Relaxed structures from a DFT study of the reaction OH* + EtSH → SEt* + H2O (surface group's replacement) on hydroxylated anatase TiO2(001), with 4.7 terminal OH per nm²

They can include metastable forms and reference structures, such as a clean host or a free molecule. Learned potentials proposed many of the starting structures, and made any amorphous part.

A slab (C2H16O77STi36), relaxed in r2SCAN+rVV10 with the first 63 atoms held:
132
Lattice="11.3252 0 0 0 11.3252 0 0 0 27.5" pbc="T T F"
H 8.209 0.358 6
H 1.219 0.565 6.51
H 5.074 3.08 6.616
O 7.602 0.597 6.709
H 11.316 2.146 6.725
O 0.296 0.587 6.818
O 3.492 0.589 6.821
H 3.692 1.567 6.768
H 7.426 2.144 6.76
O 11.254 3.138 6.788
O 4.137 3.077 6.883
O 7.269 3.125 6.881
O 0.017 5.879 7.621
O 3.733 5.895 7.627
O 7.56 5.909 7.598
O 11.28 9.149 7.622
O 3.805 9.166 7.598
O 7.571 9.197 7.658
Ti 11.31 4.165 8.206
Ti 3.755 10.856 8.22
Ti 7.536 10.867 8.233
Ti 3.772 4.221 8.28
Ti 7.527 4.213 8.252
Ti 11.322 10.812 8.269
Ti -0.001 7.499 8.414
Ti 3.772 7.538 8.405
Ti 7.549 7.511 8.417
O 9.453 11.131 8.65
O 5.666 11.151 8.643
O 1.91 3.917 8.657
O 9.411 4.004 8.693
O 5.644 4.198 8.778
O 5.663 7.532 8.775
O 9.434 7.519 8.785
O 1.884 7.566 8.78
O 1.871 10.9 8.752
O 3.765 3.738 10.233
O 7.541 3.722 10.218
O 11.323 3.737 10.187
O 7.551 11.246 10.197
O 11.315 11.25 10.237
O 3.781 11.277 10.204
O 3.774 7.502 10.328
O 7.546 7.479 10.333
O 11.324 7.494 10.337
Ti 1.874 3.714 10.639
Ti 9.431 3.734 10.633
Ti 5.655 11.305 10.639
Ti 9.438 11.298 10.65
Ti 5.659 3.75 10.664
Ti 1.887 7.501 10.727
Ti 5.658 7.518 10.728
Ti 9.437 7.51 10.728
Ti 1.89 11.271 10.658
O 1.876 1.839 11.058
O 5.665 1.846 11.06
O 9.434 1.844 11.06
O 1.883 5.615 11.093
O 5.657 5.632 11.125
O 9.435 5.617 11.103
O 1.894 9.389 11.119
O 5.66 9.404 11.093
O 9.427 9.398 11.096
O 5.646 11.303 12.629
O 9.451 11.281 12.596
O 1.885 3.733 12.675
O 5.656 3.733 12.689
O 9.429 3.726 12.681
O 1.871 7.508 12.67
O 5.665 7.52 12.698
O 9.429 7.503 12.702
O 1.894 11.295 12.659
Ti 1.886 9.417 13.039
Ti 5.657 9.42 13.028
Ti 9.442 9.403 13.027
Ti 5.664 1.848 13.111
Ti 9.438 1.826 13.068
Ti 1.899 1.865 13.108
Ti 1.875 5.618 13.106
Ti 5.655 5.595 13.118
Ti 9.42 5.573 13.127
O 0.001 9.415 13.431
O 3.771 9.42 13.426
O 7.551 9.467 13.407
O 0.008 1.843 13.506
O 7.557 1.85 13.502
O 3.773 5.638 13.538
O 3.776 1.843 13.559
O 7.537 5.644 13.558
O 11.293 5.611 13.574
O 9.452 1.33 14.936
O 1.884 6.023 15.002
O 1.887 9.348 14.99
O 5.663 9.419 14.969
O 9.439 9.454 14.973
O 5.698 1.619 15.057
O 1.862 1.689 15.086
O 5.642 5.751 15.127
O 9.4 5.713 15.17
Ti 3.774 9.415 15.347
Ti 7.55 9.445 15.322
Ti -0.001 9.39 15.354
Ti 3.787 1.435 15.545
Ti 7.579 1.376 15.475
Ti 11.32 1.37 15.456
Ti 0 6.054 15.536
Ti 3.761 6.088 15.507
Ti 7.534 6.081 15.535
O 7.584 7.766 16.047
O 11.253 7.749 16.144
O 3.823 7.761 16.129
O 0.06 11.03 16.137
O 3.757 11.048 16.126
O 7.52 11.029 16.174
O 7.955 2.487 16.808
O 10.893 2.548 16.802
O 0.309 5.002 16.945
O 3.395 4.991 16.932
O 3.843 2.454 16.967
H 9.93 2.573 16.987
H 0.089 4.024 16.963
H 7.523 3.344 17.122
H 3.767 3.443 17.052
H 2.454 4.99 17.193
S 7.098 5.144 17.647
H 9.262 7.33 18.004
H 9.452 4.842 18.104
C 8.642 5.348 18.627
C 9 6.792 18.916
H 8.172 7.316 19.395
H 8.443 4.8 19.549
H 9.864 6.823 19.582

A slab (C2H16O77STi36), relaxed in r2SCAN+rVV10 with the first 63 atoms held:
132
Lattice="11.3252 0 0 0 11.3252 0 0 0 27.5" pbc="T T F"
H 8.209 0.358 6
H 1.219 0.565 6.51
H 5.074 3.08 6.616
O 7.602 0.597 6.709
H 11.316 2.146 6.725
O 0.296 0.587 6.818
O 3.492 0.589 6.821
H 3.692 1.567 6.768
H 7.426 2.144 6.76
O 11.254 3.138 6.788
O 4.137 3.077 6.883
O 7.269 3.125 6.881
O 0.017 5.879 7.621
O 3.733 5.895 7.627
O 7.56 5.909 7.598
O 11.28 9.149 7.622
O 3.805 9.166 7.598
O 7.571 9.197 7.658
Ti 11.31 4.165 8.206
Ti 3.755 10.856 8.22
Ti 7.536 10.867 8.233
Ti 3.772 4.221 8.28
Ti 7.527 4.213 8.252
Ti 11.322 10.812 8.269
Ti -0.001 7.499 8.414
Ti 3.772 7.538 8.405
Ti 7.549 7.511 8.417
O 5.666 11.151 8.643
O 1.909 3.917 8.657
O 9.411 4.004 8.693
O 9.453 11.131 8.65
O 5.644 4.198 8.778
O 5.663 7.532 8.775
O 9.434 7.519 8.785
O 1.884 7.566 8.78
O 1.871 10.9 8.752
O 3.765 3.738 10.233
O 7.541 3.722 10.218
O 11.323 3.737 10.187
O 7.551 11.246 10.197
O 11.315 11.25 10.237
O 3.781 11.277 10.204
O 3.774 7.502 10.328
O 7.546 7.479 10.333
O 11.324 7.494 10.337
Ti 1.874 3.714 10.639
Ti 9.431 3.734 10.633
Ti 5.655 11.305 10.639
Ti 9.438 11.298 10.65
Ti 5.659 3.75 10.664
Ti 1.887 7.501 10.727
Ti 5.658 7.518 10.728
Ti 9.437 7.509 10.728
Ti 1.89 11.271 10.658
O 1.876 1.839 11.058
O 5.665 1.846 11.059
O 9.434 1.844 11.06
O 1.883 5.615 11.093
O 5.657 5.631 11.125
O 9.435 5.617 11.103
O 1.894 9.389 11.119
O 5.66 9.404 11.093
O 9.427 9.398 11.096
O 5.636 11.3 12.621
O 9.438 11.285 12.615
O 1.884 3.732 12.675
O 5.657 3.731 12.689
O 9.425 3.726 12.682
O 1.878 7.508 12.67
O 5.662 7.517 12.702
O 9.432 7.504 12.695
O 1.887 11.293 12.658
Ti 1.88 9.417 13.038
Ti 5.647 9.419 13.025
Ti 9.433 9.406 13.025
Ti 5.654 1.841 13.109
Ti 9.421 1.837 13.085
Ti 1.886 1.864 13.105
Ti 1.88 5.616 13.103
Ti 5.671 5.589 13.119
Ti 9.432 5.579 13.121
O 3.763 9.417 13.425
O 11.319 9.408 13.428
O 7.543 9.454 13.401
O 7.541 1.839 13.512
O 11.321 1.827 13.511
O 3.792 5.636 13.546
O 3.758 1.841 13.554
O 7.543 5.645 13.556
O 11.314 5.609 13.558
O 9.435 1.479 14.991
O 5.667 1.575 15.039
O 1.898 6.024 14.999
O 1.881 9.354 14.992
O 9.427 9.406 14.973
O 5.652 9.463 14.962
O 1.851 1.696 15.087
O 9.426 5.753 15.118
O 5.666 5.713 15.168
Ti 3.767 9.42 15.346
Ti 7.539 9.437 15.314
Ti 11.316 9.382 15.347
Ti 3.773 1.429 15.54
Ti 7.547 1.38 15.505
Ti 11.317 1.387 15.47
Ti 0.013 6.059 15.531
Ti 3.777 6.084 15.494
Ti 7.559 6.087 15.537
O 3.85 7.759 16.118
O 7.482 7.767 16.059
O 11.276 7.753 16.147
O 0.018 11.04 16.111
O 3.731 11.046 16.137
O 7.542 11.02 16.161
O 7.699 2.381 16.937
O 11.009 2.515 16.902
O 0.308 5.003 16.93
O 3.393 5.002 16.939
O 3.84 2.467 16.951
H 3.732 3.456 17.016
H 0.103 4.024 16.992
H 10.101 2.484 17.242
H 7.589 3.331 17.238
H 2.447 5.007 17.181
S 7.83 5.204 17.679
H 5.636 6.226 17.847
C 6.348 5.827 18.569
H 5.389 3.9 18.787
H 6.701 6.66 19.179
C 5.721 4.732 19.409
H 4.851 5.128 19.938
H 6.428 4.348 20.145
